Relaxed structures from a DFT study of these cases:
- a 2-atom Fe cluster on Ru(0001)
- a single Fe adatom on Ru(0001)
- a 3-atom Fe cluster on Ru(0001)
- a 4-atom Fe cluster on Ru(0001)
- a 5-atom Fe cluster on Ru(0001)
- a 6-atom Fe cluster on Ru(0001)

They can include metastable forms and reference structures, such as a clean host or a free molecule. Learned potentials proposed many of the starting structures, and made any amorphous part.

A slab (Fe5Ru64, net moment 15.6 μB), relaxed in r2SCAN+rVV10 with the first 32 atoms held:
69
Lattice="10.7864 0 0 5.3932 9.3413 0 0 0 24.9" pbc="T T F"
Ru 0 0 2
Ru 2.697 0 2
Ru 5.393 0 2
Ru 8.09 0 2
Ru 1.348 2.335 2
Ru 4.045 2.335 2
Ru 6.742 2.335 2
Ru 9.438 2.335 2
Ru 2.697 4.671 2
Ru 5.393 4.671 2
Ru 8.09 4.671 2
Ru 10.786 4.671 2
Ru 4.045 7.006 2
Ru 6.742 7.006 2
Ru 9.438 7.006 2
Ru 12.135 7.006 2
Ru 2.697 1.557 4.127
Ru 5.393 1.557 4.127
Ru 8.09 1.557 4.127
Ru 10.786 1.557 4.127
Ru 4.045 3.892 4.127
Ru 6.742 3.892 4.127
Ru 9.438 3.892 4.127
Ru 12.135 3.892 4.127
Ru 5.393 6.228 4.127
Ru 8.09 6.228 4.127
Ru 10.786 6.228 4.127
Ru 13.483 6.228 4.127
Ru 6.742 8.563 4.127
Ru 9.438 8.563 4.127
Ru 12.135 8.563 4.127
Ru 14.831 8.563 4.127
Ru 1.35 2.317 6.229
Ru 4.044 2.339 6.249
Ru 6.743 2.339 6.249
Ru 9.437 2.317 6.228
Ru 2.711 4.682 6.237
Ru 8.077 4.682 6.238
Ru 10.787 4.683 6.216
Ru 4.049 7.007 6.24
Ru 6.738 7.007 6.239
Ru 9.439 7.006 6.24
Ru 12.134 7.006 6.24
Ru 5.394 9.34 6.243
Ru 2.692 0.002 6.253
Ru 5.393 0.003 6.254
Ru 8.095 0.001 6.252
Ru 5.394 4.678 6.265
Ru 2.743 1.532 8.34
Ru 8.042 1.53 8.339
Ru 5.393 1.564 8.311
Ru 4.043 3.899 8.326
Ru 6.745 3.898 8.326
Ru 9.405 3.924 8.297
Ru 12.171 3.925 8.298
Ru 5.394 6.234 8.306
Ru 8.083 6.242 8.334
Ru 13.491 6.242 8.331
Ru 6.744 8.569 8.311
Ru 9.431 8.57 8.314
Ru 12.143 8.57 8.313
Ru 14.83 8.569 8.311
Ru 10.786 1.519 8.381
Ru 10.787 6.248 8.401
Fe 9.454 2.502 10.266
Fe 12.11 2.504 10.267
Fe 9.455 5.226 10.341
Fe 12.104 5.225 10.342
Fe 10.779 3.848 11.748

A slab (Fe5Ru64, net moment 2.8 μB), relaxed in RPBE with the first 32 atoms held:
69
Lattice="10.9376 0 0 5.4688 9.4723 0 0 0 25.2491" pbc="T T F"
Ru 0 0 2.028
Ru 2.735 0 2.028
Ru 5.469 0 2.028
Ru 8.203 0 2.028
Ru 1.367 2.368 2.028
Ru 4.102 2.368 2.028
Ru 6.837 2.368 2.028
Ru 9.57 2.368 2.028
Ru 2.735 4.737 2.028
Ru 5.469 4.737 2.028
Ru 8.203 4.737 2.028
Ru 10.937 4.737 2.028
Ru 4.102 7.104 2.028
Ru 6.836 7.104 2.028
Ru 9.57 7.104 2.028
Ru 12.305 7.104 2.028
Ru 2.735 1.579 4.185
Ru 5.469 1.579 4.185
Ru 8.203 1.579 4.185
Ru 10.937 1.579 4.185
Ru 4.102 3.947 4.185
Ru 6.836 3.947 4.185
Ru 9.57 3.947 4.185
Ru 12.305 3.947 4.185
Ru 5.469 6.315 4.185
Ru 8.203 6.315 4.185
Ru 10.937 6.315 4.185
Ru 13.672 6.315 4.185
Ru 6.837 8.683 4.185
Ru 9.57 8.683 4.185
Ru 12.305 8.683 4.185
Ru 15.039 8.683 4.185
Ru 0.004 0.003 6.332
Ru 2.732 0.006 6.327
Ru 5.476 0.004 6.326
Ru 4.107 2.376 6.342
Ru 6.818 2.376 6.317
Ru 9.585 2.376 6.304
Ru 12.306 2.373 6.33
Ru 2.734 4.736 6.346
Ru 5.461 4.733 6.337
Ru 8.207 4.738 6.332
Ru 10.943 4.735 6.33
Ru 6.828 7.1 6.322
Ru 9.574 7.099 6.327
Ru 12.314 7.105 6.342
Ru 15.033 7.099 6.337
Ru 13.669 9.453 6.317
Ru 2.74 1.578 8.424
Ru 8.193 1.573 8.42
Ru 4.096 3.948 8.425
Ru 12.304 3.946 8.42
Ru 5.469 6.315 8.432
Ru 10.939 6.32 8.424
Ru 13.67 6.309 8.425
Ru 9.568 8.682 8.415
Ru 5.434 1.554 8.462
Ru 10.984 1.619 8.498
Ru 6.775 3.967 8.489
Ru 9.628 3.967 8.498
Ru 8.2 6.375 8.454
Ru 6.886 8.65 8.454
Ru 15.026 8.62 8.489
Ru 12.265 8.666 8.462
Fe 10.906 0.025 10.319
Fe 8.209 4.697 10.319
Fe 8.214 0.087 10.403
Fe 6.916 2.335 10.403
Fe 9.464 2.307 10.426

A slab (Fe5Ru64, net moment 14.8 μB), relaxed in RPBE with the first 32 atoms held:
69
Lattice="10.9376 0 0 5.4688 9.4723 0 0 0 25.2491" pbc="T T F"
Ru 0 0 2.028
Ru 2.735 0 2.028
Ru 5.469 0 2.028
Ru 8.203 0 2.028
Ru 1.367 2.368 2.028
Ru 4.102 2.368 2.028
Ru 6.837 2.368 2.028
Ru 9.57 2.368 2.028
Ru 2.735 4.737 2.028
Ru 5.469 4.737 2.028
Ru 8.203 4.737 2.028
Ru 10.937 4.737 2.028
Ru 4.102 7.104 2.028
Ru 6.836 7.104 2.028
Ru 9.57 7.104 2.028
Ru 12.305 7.104 2.028
Ru 2.735 1.579 4.185
Ru 5.469 1.579 4.185
Ru 8.203 1.579 4.185
Ru 10.937 1.579 4.185
Ru 4.102 3.947 4.185
Ru 6.836 3.947 4.185
Ru 9.57 3.947 4.185
Ru 12.305 3.947 4.185
Ru 5.469 6.315 4.185
Ru 8.203 6.315 4.185
Ru 10.937 6.315 4.185
Ru 13.672 6.315 4.185
Ru 6.837 8.683 4.185
Ru 9.57 8.683 4.185
Ru 12.305 8.683 4.185
Ru 15.039 8.683 4.185
Ru 0 0.001 6.335
Ru 2.731 0.001 6.338
Ru 5.469 0 6.34
Ru 8.207 0.001 6.338
Ru 1.368 2.348 6.314
Ru 9.569 2.348 6.314
Ru 4.099 2.37 6.335
Ru 6.838 2.37 6.335
Ru 2.747 4.747 6.324
Ru 8.191 4.747 6.324
Ru 10.938 4.748 6.3
Ru 4.104 7.104 6.327
Ru 6.833 7.104 6.327
Ru 9.572 7.103 6.327
Ru 12.303 7.103 6.327
Ru 5.469 4.743 6.352
Ru 5.469 1.582 8.421
Ru 4.1 3.953 8.437
Ru 6.838 3.953 8.437
Ru 9.534 3.979 8.413
Ru 12.342 3.979 8.413
Ru 5.468 6.321 8.417
Ru 8.206 6.325 8.447
Ru 13.668 6.323 8.447
Ru 6.839 8.686 8.423
Ru 9.562 8.691 8.424
Ru 12.313 8.691 8.424
Ru 15.036 8.686 8.423
Ru 10.937 1.539 8.501
Ru 2.772 1.556 8.452
Ru 8.164 1.555 8.452
Ru 10.937 6.331 8.524
Fe 9.591 2.547 10.401
Fe 12.28 2.549 10.4
Fe 9.59 5.28 10.487
Fe 12.276 5.28 10.486
Fe 10.934 3.892 11.887

A slab (Fe6Ru64, net moment 20.7 μB), relaxed in r2SCAN+rVV10 with the first 32 atoms held:
70
Lattice="10.7864 0 0 5.3932 9.3413 0 0 0 24.9" pbc="T T F"
Ru 0 0 2
Ru 2.697 0 2
Ru 5.393 0 2
Ru 8.09 0 2
Ru 1.348 2.335 2
Ru 4.045 2.335 2
Ru 6.742 2.335 2
Ru 9.438 2.335 2
Ru 2.697 4.671 2
Ru 5.393 4.671 2
Ru 8.09 4.671 2
Ru 10.786 4.671 2
Ru 4.045 7.006 2
Ru 6.742 7.006 2
Ru 9.438 7.006 2
Ru 12.135 7.006 2
Ru 2.697 1.557 4.127
Ru 5.393 1.557 4.127
Ru 8.09 1.557 4.127
Ru 10.786 1.557 4.127
Ru 4.045 3.892 4.127
Ru 6.742 3.892 4.127
Ru 9.438 3.892 4.127
Ru 12.135 3.892 4.127
Ru 5.393 6.228 4.127
Ru 8.09 6.228 4.127
Ru 10.786 6.228 4.127
Ru 13.483 6.228 4.127
Ru 6.742 8.563 4.127
Ru 9.438 8.563 4.127
Ru 12.135 8.563 4.127
Ru 14.831 8.563 4.127
Ru 4.057 2.328 6.23
Ru 12.122 2.328 6.23
Ru 5.396 4.672 6.245
Ru 8.09 4.657 6.229
Ru 10.783 4.672 6.245
Ru 13.483 4.685 6.23
Ru 6.73 7.013 6.229
Ru 9.45 7.013 6.229
Ru 8.09 9.338 6.245
Ru 8.09 0 6.258
Ru 6.747 2.331 6.252
Ru 9.432 2.331 6.252
Ru 12.136 7.013 6.252
Ru 14.83 7.013 6.252
Ru 10.793 9.339 6.252
Ru 16.173 9.339 6.252
Ru 2.696 1.627 8.319
Ru 5.391 1.558 8.321
Ru 8.09 1.555 8.314
Ru 10.788 1.558 8.321
Ru 3.984 3.857 8.318
Ru 12.195 3.857 8.318
Ru 8.09 6.228 8.324
Ru 13.483 6.225 8.321
Ru 12.136 8.564 8.313
Ru 14.83 8.564 8.314
Ru 6.751 3.836 8.372
Ru 9.428 3.836 8.372
Ru 5.35 6.264 8.372
Ru 10.83 6.265 8.371
Ru 6.688 8.582 8.372
Ru 9.492 8.582 8.371
Fe 2.699 0.019 10.198
Fe 5.372 4.659 10.197
Fe 10.806 4.663 10.198
Fe 8.09 4.752 10.318
Fe 6.812 6.965 10.319
Fe 9.365 6.964 10.319

A slab (Fe6Ru64, net moment 20.6 μB), relaxed in r2SCAN+rVV10 with the first 32 atoms held:
70
Lattice="10.7864 0 0 5.3932 9.3413 0 0 0 24.9" pbc="T T F"
Ru 0 0 2
Ru 2.697 0 2
Ru 5.393 0 2
Ru 8.09 0 2
Ru 1.348 2.335 2
Ru 4.045 2.335 2
Ru 6.742 2.335 2
Ru 9.438 2.335 2
Ru 2.697 4.671 2
Ru 5.393 4.671 2
Ru 8.09 4.671 2
Ru 10.786 4.671 2
Ru 4.045 7.006 2
Ru 6.742 7.006 2
Ru 9.438 7.006 2
Ru 12.135 7.006 2
Ru 2.697 1.557 4.127
Ru 5.393 1.557 4.127
Ru 8.09 1.557 4.127
Ru 10.786 1.557 4.127
Ru 4.045 3.892 4.127
Ru 6.742 3.892 4.127
Ru 9.438 3.892 4.127
Ru 12.135 3.892 4.127
Ru 5.393 6.228 4.127
Ru 8.09 6.228 4.127
Ru 10.786 6.228 4.127
Ru 13.483 6.228 4.127
Ru 6.742 8.563 4.127
Ru 9.438 8.563 4.127
Ru 12.135 8.563 4.127
Ru 14.831 8.563 4.127
Ru 2.683 0.008 6.22
Ru 5.39 0.004 6.228
Ru 4.037 2.328 6.249
Ru 2.697 4.657 6.237
Ru 5.397 4.669 6.223
Ru 4.056 7.013 6.238
Ru 6.744 7.017 6.248
Ru 9.434 7.007 6.228
Ru 12.139 7.003 6.223
Ru 8.089 0.003 6.251
Ru 10.784 -0.001 6.254
Ru 6.744 2.328 6.25
Ru 9.442 2.333 6.255
Ru 12.134 2.338 6.254
Ru 8.098 4.672 6.25
Ru 10.784 4.671 6.251
Ru 2.696 1.558 8.309
Ru 5.392 1.557 8.322
Ru 10.789 1.556 8.321
Ru 4.116 3.846 8.32
Ru 6.742 3.892 8.309
Ru 5.469 6.19 8.32
Ru 8.089 6.229 8.322
Ru 13.511 6.211 8.329
Ru 6.74 8.563 8.309
Ru 9.381 8.595 8.287
Ru 8.096 1.607 8.352
Ru 12.122 3.845 8.385
Ru 9.398 3.862 8.352
Ru 10.763 6.283 8.379
Ru 12.076 8.556 8.376
Ru 14.865 8.597 8.386
Fe 2.832 4.57 10.253
Fe 10.841 4.869 10.277
Fe 4.196 6.938 10.252
Fe 10.516 7.955 10.312
Fe 13.336 9.198 10.278
Fe 12.538 6.775 10.505

A slab (Fe6Ru64, net moment 20.7 μB), relaxed in r2SCAN+rVV10 with the first 32 atoms held:
70
Lattice="10.7864 0 0 5.3932 9.3413 0 0 0 24.9" pbc="T T F"
Ru 0 0 2
Ru 2.697 0 2
Ru 5.393 0 2
Ru 8.09 0 2
Ru 1.348 2.335 2
Ru 4.045 2.335 2
Ru 6.742 2.335 2
Ru 9.438 2.335 2
Ru 2.697 4.671 2
Ru 5.393 4.671 2
Ru 8.09 4.671 2
Ru 10.786 4.671 2
Ru 4.045 7.006 2
Ru 6.742 7.006 2
Ru 9.438 7.006 2
Ru 12.135 7.006 2
Ru 2.697 1.557 4.127
Ru 5.393 1.557 4.127
Ru 8.09 1.557 4.127
Ru 10.786 1.557 4.127
Ru 4.045 3.892 4.127
Ru 6.742 3.892 4.127
Ru 9.438 3.892 4.127
Ru 12.135 3.892 4.127
Ru 5.393 6.228 4.127
Ru 8.09 6.228 4.127
Ru 10.786 6.228 4.127
Ru 13.483 6.228 4.127
Ru 6.742 8.563 4.127
Ru 9.438 8.563 4.127
Ru 12.135 8.563 4.127
Ru 14.831 8.563 4.127
Ru 0.003 0 6.248
Ru 2.69 0.004 6.232
Ru 5.378 0.009 6.224
Ru 8.101 0.008 6.237
Ru 1.35 2.333 6.248
Ru 4.034 2.329 6.247
Ru 5.397 4.669 6.222
Ru 10.785 4.658 6.237
Ru 6.741 7.019 6.248
Ru 9.422 7.015 6.224
Ru 12.146 6.999 6.22
Ru 6.75 2.329 6.254
Ru 9.438 2.336 6.262
Ru 8.1 4.667 6.255
Ru 13.483 4.677 6.26
Ru 14.825 7.003 6.261
Ru 2.695 1.561 8.312
Ru 5.385 1.562 8.313
Ru 10.783 1.559 8.32
Ru 4.122 3.848 8.318
Ru 6.752 3.886 8.311
Ru 5.469 6.185 8.319
Ru 8.081 6.232 8.313
Ru 10.743 6.282 8.305
Ru 6.738 8.562 8.312
Ru 9.422 8.572 8.312
Ru 12.067 8.572 8.306
Ru 8.099 1.582 8.356
Ru 12.141 3.84 8.38
Ru 9.423 3.872 8.355
Ru 13.456 6.242 8.419
Ru 14.88 8.583 8.379
Fe 2.893 4.565 10.271
Fe 11.052 5.011 10.289
Fe 4.226 6.882 10.27
Fe 10.864 7.745 10.312
Fe 13.327 8.955 10.287
Fe 12.752 6.654 11.169

A slab (Fe6Ru64, net moment 0.6 μB), relaxed in RPBE with the first 32 atoms held:
70
Lattice="10.9376 0 0 5.4688 9.4723 0 0 0 25.2491" pbc="T T F"
Ru 0 0 2.028
Ru 2.735 0 2.028
Ru 5.469 0 2.028
Ru 8.203 0 2.028
Ru 1.367 2.368 2.028
Ru 4.102 2.368 2.028
Ru 6.837 2.368 2.028
Ru 9.57 2.368 2.028
Ru 2.735 4.737 2.028
Ru 5.469 4.737 2.028
Ru 8.203 4.737 2.028
Ru 10.937 4.737 2.028
Ru 4.102 7.104 2.028
Ru 6.836 7.104 2.028
Ru 9.57 7.104 2.028
Ru 12.305 7.104 2.028
Ru 2.735 1.579 4.185
Ru 5.469 1.579 4.185
Ru 8.203 1.579 4.185
Ru 10.937 1.579 4.185
Ru 4.102 3.947 4.185
Ru 6.836 3.947 4.185
Ru 9.57 3.947 4.185
Ru 12.305 3.947 4.185
Ru 5.469 6.315 4.185
Ru 8.203 6.315 4.185
Ru 10.937 6.315 4.185
Ru 13.672 6.315 4.185
Ru 6.837 8.683 4.185
Ru 9.57 8.683 4.185
Ru 12.305 8.683 4.185
Ru 15.039 8.683 4.185
Ru 2.735 -0.001 6.334
Ru 8.203 0 6.346
Ru 4.11 2.363 6.324
Ru 6.843 2.366 6.337
Ru 9.563 2.366 6.337
Ru 12.297 2.363 6.324
Ru 5.47 4.737 6.334
Ru 8.203 4.715 6.307
Ru 10.937 4.737 6.334
Ru 13.672 4.746 6.324
Ru 6.818 7.115 6.307
Ru 9.589 7.115 6.308
Ru 12.303 7.112 6.337
Ru 15.041 7.112 6.337
Ru 10.944 9.468 6.337
Ru 16.401 9.468 6.337
Ru 5.469 1.579 8.431
Ru 8.203 1.574 8.422
Ru 10.937 1.579 8.432
Ru 8.203 6.315 8.408
Ru 13.672 6.315 8.431
Ru 12.309 8.685 8.422
Ru 15.035 8.685 8.422
Ru 2.734 1.64 8.455
Ru 4.049 3.916 8.455
Ru 6.849 3.892 8.495
Ru 9.557 3.892 8.495
Ru 12.358 3.916 8.455
Ru 5.428 6.354 8.495
Ru 10.979 6.354 8.495
Ru 6.782 8.699 8.495
Ru 9.624 8.699 8.495
Fe 5.518 4.765 10.327
Fe 10.888 4.765 10.327
Fe 8.203 9.415 10.327
Fe 8.203 4.856 10.432
Fe 6.94 7.044 10.432
Fe 9.466 7.044 10.432

A slab (Fe6Ru64, net moment 18.3 μB), relaxed in RPBE with the first 32 atoms held:
70
Lattice="10.9376 0 0 5.4688 9.4723 0 0 0 25.2491" pbc="T T F"
Ru 0 0 2.028
Ru 2.735 0 2.028
Ru 5.469 0 2.028
Ru 8.203 0 2.028
Ru 1.367 2.368 2.028
Ru 4.102 2.368 2.028
Ru 6.837 2.368 2.028
Ru 9.57 2.368 2.028
Ru 2.735 4.737 2.028
Ru 5.469 4.737 2.028
Ru 8.203 4.737 2.028
Ru 10.937 4.737 2.028
Ru 4.102 7.104 2.028
Ru 6.836 7.104 2.028
Ru 9.57 7.104 2.028
Ru 12.305 7.104 2.028
Ru 2.735 1.579 4.185
Ru 5.469 1.579 4.185
Ru 8.203 1.579 4.185
Ru 10.937 1.579 4.185
Ru 4.102 3.947 4.185
Ru 6.836 3.947 4.185
Ru 9.57 3.947 4.185
Ru 12.305 3.947 4.185
Ru 5.469 6.315 4.185
Ru 8.203 6.315 4.185
Ru 10.937 6.315 4.185
Ru 13.672 6.315 4.185
Ru 6.837 8.683 4.185
Ru 9.57 8.683 4.185
Ru 12.305 8.683 4.185
Ru 15.039 8.683 4.185
Ru 2.729 0.003 6.322
Ru 5.454 0.01 6.311
Ru 8.214 0.009 6.32
Ru 1.369 2.368 6.337
Ru 4.091 2.362 6.336
Ru 6.844 2.362 6.341
Ru 9.569 2.369 6.347
Ru 5.473 4.734 6.312
Ru 8.212 4.733 6.341
Ru 10.935 4.722 6.32
Ru 13.672 4.742 6.346
Ru 6.836 7.116 6.336
Ru 9.554 7.112 6.311
Ru 12.313 7.1 6.3
Ru 15.034 7.102 6.346
Ru 5.47 9.471 6.337
Ru 2.732 1.581 8.424
Ru 5.46 1.589 8.425
Ru 10.934 1.581 8.429
Ru 4.171 3.901 8.442
Ru 6.845 3.941 8.422
Ru 5.543 6.279 8.441
Ru 8.19 6.317 8.425
Ru 10.898 6.366 8.415
Ru 6.834 8.684 8.423
Ru 9.573 8.681 8.432
Ru 12.241 8.691 8.415
Ru 8.214 1.595 8.468
Ru 9.563 3.93 8.468
Ru 12.309 3.897 8.49
Ru 13.642 6.332 8.519
Ru 15.085 8.704 8.49
Fe 2.903 4.649 10.4
Fe 11.232 5.099 10.432
Fe 4.259 6.998 10.4
Fe 13.509 9.044 10.43
Fe 11.039 7.839 10.462
Fe 12.949 6.736 11.292
